Relaxed structures from a DFT study of these cases:
- interstitial Cl in Al3Zr (I4/mmm)
- off-center Cl on Zr's site in Al3Zr (I4/mmm)
- Cl on Al's site in Al3Zr (I4/mmm)

They can include metastable forms and reference structures, such as a clean host or a free molecule. Learned potentials proposed many of the starting structures, and made any amorphous part.

A periodic cell (Al149ClZr50), relaxed in r2SCAN:
200
Lattice="10.0055 -10.0055 -8.6106 10.0055 10.0055 8.6106 -10.0055 -10.0055 8.6106" pbc="T T T"
Al 8.004 -8 -6.429
Al 5.997 -12.007 -4.283
Al 8.004 -9.999 -4.283
Al 6 -7.998 -4.297
Al 10.009 -7.998 -4.297
Al 8.004 -5.997 -4.299
Al 12.009 -5.999 -4.303
Al 6 -10.002 -2.157
Al 6.001 -5.997 -2.166
Al 10.008 -5.997 -2.166
Zr 3.997 -12.007 -2.043
Zr 3.995 -7.997 -2.043
Zr 8.004 -7.999 -2.043
Zr 3.987 -3.998 -2.047
Zr 8.004 -3.997 -2.045
Zr 12.022 -3.998 -2.047
Al 0.009 -18.022 0.003
Al 1.996 -16.018 -0.002
Al 3.996 -14.014 -0.008
Al 1.993 -12.007 -0.005
Al 6.001 -12.007 -0.007
Al 3.996 -10 -0.008
Al 8.004 -10.003 -0.007
Al 1.996 -7.995 -0.002
Al 5.997 -7.998 -0.008
Al 10.011 -7.998 -0.008
Al 0.009 -5.991 0.003
Al 3.993 -5.998 -0.002
Al 8.004 -5.995 -0.005
Al 12.016 -5.998 -0.002
Al 1.988 -4.011 0.003
Al 5.998 -3.997 -0.001
Al 10.01 -3.997 -0.001
Al 14.02 -4.011 0.003
Al 3.986 -2.001 0.004
Al 8.004 -2.001 0.002
Al 12.023 -2.001 0.004
Al 5.998 -0.005 -0.001
Al 10.01 -0.005 -0.001
Al 0.055 -2.001 0.094
Al 15.953 -2.001 0.094
Al 18.01 0.055 0.094
Zr 0 -16.008 2.049
Zr -0.001 -12.007 2.045
Zr 3.987 -12.007 2.026
Zr 0 -8.005 2.049
Zr 3.998 -8 2.041
Zr 8.004 -7.99 2.026
Zr 4.003 -4.002 2.049
Zr 8.004 -4.001 2.045
Zr 12.006 -4.002 2.049
Zr 4.003 0 2.049
Zr 8.004 -0.001 2.045
Zr 12.006 0 2.049
Al 5.995 -9.997 2.124
Zr 0.006 -4.009 2.082
Zr 0.006 0.006 2.082
Zr 16.002 0.006 2.082
Al -2.001 -14.008 2.16
Al 1.996 -14.01 2.159
Al -2.001 -10.005 2.16
Al 1.996 -10.003 2.159
Al -2.001 -6.008 2.181
Al 2.003 -6.005 2.159
Al 6 -5.998 2.159
Al 10.008 -5.998 2.159
Al -2.001 -2.001 2.226
Al 2.006 -2.001 2.181
Al 6.003 -2.001 2.16
Al 10.006 -2.001 2.16
Al 14.003 -2.001 2.181
Al 2.003 2.003 2.159
Al 6 1.996 2.159
Al 10.008 1.996 2.159
Al 14.006 2.003 2.159
Al 5.931 -12.007 4.197
Al 8.004 -9.933 4.197
Al -4.004 -14.005 4.305
Al 0.002 -14.005 4.305
Al 4.001 -14.014 4.299
Al -2.001 -12.007 4.306
Al 2.006 -12.007 4.303
Al -4.004 -10.008 4.305
Al 0.002 -10.008 4.305
Al 4.001 -9.999 4.299
Al -2.001 -8.011 4.311
Al 2.003 -8.008 4.307
Al 5.997 -8.003 4.299
Al 10.012 -8.003 4.299
Al -4.006 -6.009 4.314
Al 0.004 -6.009 4.314
Al 4.006 -6.006 4.307
Al 8.004 -6.008 4.303
Al 12.003 -6.006 4.307
Al -2.001 -4.009 4.327
Al 2.007 -4.006 4.314
Al 6.006 -4.004 4.305
Al 10.003 -4.004 4.305
Al 14.002 -4.006 4.314
Al 0.007 -2.001 4.327
Al 4.008 -2.001 4.311
Al 8.004 -2.001 4.306
Al 12 -2.001 4.311
Al 2.007 0.004 4.314
Al 6.006 0.002 4.305
Al 10.003 0.002 4.305
Al 14.002 0.004 4.314
Al 4.006 2.003 4.307
Al 8.004 2.006 4.303
Al 12.003 2.003 4.307
Al 5.997 4.001 4.299
Al 10.012 4.001 4.299
Al 14.005 4.006 4.307
Al -4.008 -12.007 6.447
Al 0.006 -12.007 6.447
Al -4.005 -8.01 6.445
Al 0.003 -8.01 6.445
Al 4.012 -8.014 6.445
Al 4.008 -4.005 6.445
Al 8.004 -4.008 6.447
Al 12.001 -4.005 6.445
Al 4.008 0.003 6.445
Al 8.004 0.006 6.447
Al 12.001 0.003 6.445
Al 4.012 4.012 6.445
Al 11.997 4.012 6.445
Al 4.021 -12.007 6.454
Al 8.004 -8.024 6.454
Al -4.006 -4.006 6.453
Al 0.004 -4.006 6.453
Al 0.004 0.004 6.453
Al 8.004 4.021 6.454
Zr 6.059 -10.062 6.577
Zr -6.019 -10.01 6.564
Zr -2.001 -10.01 6.565
Zr 2.017 -10.01 6.564
Zr -6.011 -6.011 6.567
Zr -2.001 -6.009 6.568
Zr 2.008 -6.011 6.567
Zr 6.007 -6.019 6.564
Zr 10.001 -6.019 6.564
Zr -2.001 -2.001 6.571
Zr 2.006 -2.001 6.568
Zr 6.008 -2.001 6.565
Zr 10.001 -2.001 6.565
Zr 2.008 2.008 6.567
Zr 6.007 2.017 6.564
Zr 10.001 2.017 6.564
Zr 6.059 6.059 6.577
Zr 9.949 6.059 6.577
Al -8.017 -9.996 8.613
Al 4.015 -9.996 8.613
Al -6.013 -8.009 8.609
Al -2.001 -8.012 8.606
Al 2.01 -8.009 8.609
Al 5.994 -8.017 8.613
Al -4.008 -6.01 8.603
Al 0.006 -6.01 8.603
Al 4.007 -6.013 8.609
Al 8.004 -6.02 8.614
Al -2.001 -4.004 8.603
Al 2.008 -4.008 8.603
Al 6.008 -4.007 8.609
Al 10.001 -4.007 8.609
Al 0.002 -2.001 8.603
Al 4.01 -2.001 8.606
Al 8.004 -2.001 8.612
Al 2.008 0.006 8.603
Al 6.008 0.005 8.609
Al 10.001 0.005 8.609
Al 4.007 2.01 8.609
Al 8.004 2.018 8.614
Al 5.994 4.015 8.613
Al 8.004 5.948 8.705
Zr -2.001 -6.018 10.636
Zr 2.016 -2.001 10.636
Zr -6.008 -6.008 10.651
Zr 2.005 -6.008 10.651
Zr 6.003 -6.003 10.66
Al -4.011 -4.011 10.735
Al 0.008 -4.011 10.735
Zr -2.001 -2.001 10.664
Zr 6.004 -2.001 10.655
Al 0.008 0.008 10.735
Zr 2.005 2.005 10.651
Zr 6.003 2.001 10.66
Zr 5.997 5.997 10.692
Al 4.007 -4.005 10.769
Al 4.007 0.003 10.769
Al 4.001 4.001 10.77
Al -2.001 -4.074 12.808
Al 0.072 -2.001 12.808
Al 2.003 -4.009 12.909
Al 3.998 -2.001 12.913
Al 2.003 0.006 12.909
Al 4 1.997 12.918
Cl -2.001 -2.001 14.932
Al 1.982 -2.001 15.064
Al 1.991 1.991 15.056
Zr -0.056 -0.056 15.188
